Relaxed structures: P42/nmc ZrO2(001) on I-43m Li3NbO4(100)

5 cells of ZrO2(001) on 1 of Li3NbO4(100), with [2-10] along [001]; the film is strained by +4.0% and +4.0% in the plane and −1.3% along its normal. The learned potential PET-MAD placed the film on the substrate, for up to three pairs of terminations. DFT then relaxed up to 6 Å on each side of the interface, with the rest of the substrate held and the rest of the film rigid, and the same atoms of each slab alone.

The strained slab of P42/nmc ZrO2(001) alone (70 O and 35 Zr atoms), relaxed in r2SCAN+rVV10:
105
Lattice="8.3594 0 0 0 8.3594 0 0 0 30.72" pbc="T T F"
O 5.378 1.407 6.532
O 0.363 3.079 6.532
O 3.706 4.751 6.532
O 7.05 6.423 6.532
O 2.034 8.095 6.532
Zr 3.634 0.536 7.353
Zr 6.977 2.208 7.353
Zr 1.962 3.88 7.354
Zr 5.306 5.552 7.353
Zr 0.29 7.224 7.353
O 8.07 0.666 8.148
O 3.054 2.338 8.148
O 6.398 4.009 8.147
O 1.382 5.682 8.148
O 4.726 7.354 8.148
O 2.704 0.084 9.253
O 6.048 1.756 9.253
O 1.033 3.429 9.254
O 4.376 5.1 9.253
O 7.72 6.772 9.253
Zr 7.145 0.179 10.084
Zr 2.13 1.851 10.084
Zr 5.473 3.523 10.084
Zr 0.458 5.195 10.084
Zr 3.802 6.867 10.084
O 0.315 1.24 10.955
O 3.659 2.912 10.955
O 7.003 4.583 10.955
O 1.987 6.255 10.955
O 5.331 7.927 10.955
O 2.664 0.751 11.871
O 6.007 2.423 11.871
O 0.992 4.095 11.871
O 4.336 5.766 11.871
O 7.68 7.438 11.871
Zr 0.841 0.217 12.792
Zr 4.184 1.889 12.792
Zr 7.528 3.561 12.792
Zr 2.513 5.233 12.792
Zr 5.856 6.905 12.792
O 5.025 0.218 13.785
O 0.009 1.89 13.785
O 3.353 3.562 13.785
O 6.697 5.234 13.785
O 1.681 6.906 13.785
O 2.518 1.054 14.365
O 5.861 2.725 14.365
O 0.846 4.397 14.365
O 4.189 6.069 14.365
O 7.533 7.741 14.365
Zr 6.692 1.053 15.359
Zr 1.676 2.725 15.359
Zr 5.02 4.396 15.359
Zr 0.004 6.068 15.359
Zr 3.348 7.74 15.359
O 5.022 0.214 16.353
O 0.006 1.886 16.353
O 3.35 3.558 16.353
O 6.694 5.23 16.353
O 1.678 6.902 16.353
O 2.514 1.051 16.931
O 5.857 2.723 16.931
O 0.842 4.395 16.931
O 4.185 6.067 16.931
O 7.529 7.739 16.931
Zr 0.841 0.217 17.925
Zr 4.184 1.889 17.925
Zr 7.528 3.561 17.925
Zr 2.513 5.233 17.925
Zr 5.856 6.905 17.925
O 4.717 0.065 18.84
O 8.061 1.737 18.84
O 3.045 3.409 18.84
O 6.389 5.081 18.84
O 1.373 6.753 18.84
O 1.863 0.714 19.77
O 5.207 2.385 19.77
O 0.191 4.057 19.77
O 3.535 5.729 19.77
O 6.879 7.401 19.77
Zr 5.794 0.623 20.643
Zr 0.779 2.295 20.643
Zr 4.122 3.967 20.643
Zr 7.466 5.639 20.643
Zr 2.451 7.311 20.643
O 7.625 1.216 21.465
O 2.609 2.888 21.465
O 5.953 4.56 21.465
O 0.938 6.232 21.465
O 4.281 7.904 21.465
O 5.354 1.56 22.585
O 0.338 3.232 22.585
O 3.682 4.904 22.585
O 7.026 6.576 22.585
O 2.01 8.248 22.585
Zr 3.815 0.455 23.372
Zr 7.159 2.127 23.372
Zr 2.143 3.799 23.372
Zr 5.487 5.471 23.372
Zr 0.471 7.143 23.372
O 7.959 0.529 24.2
O 2.943 2.201 24.2
O 6.287 3.873 24.2
O 1.271 5.545 24.2
O 4.615 7.217 24.2
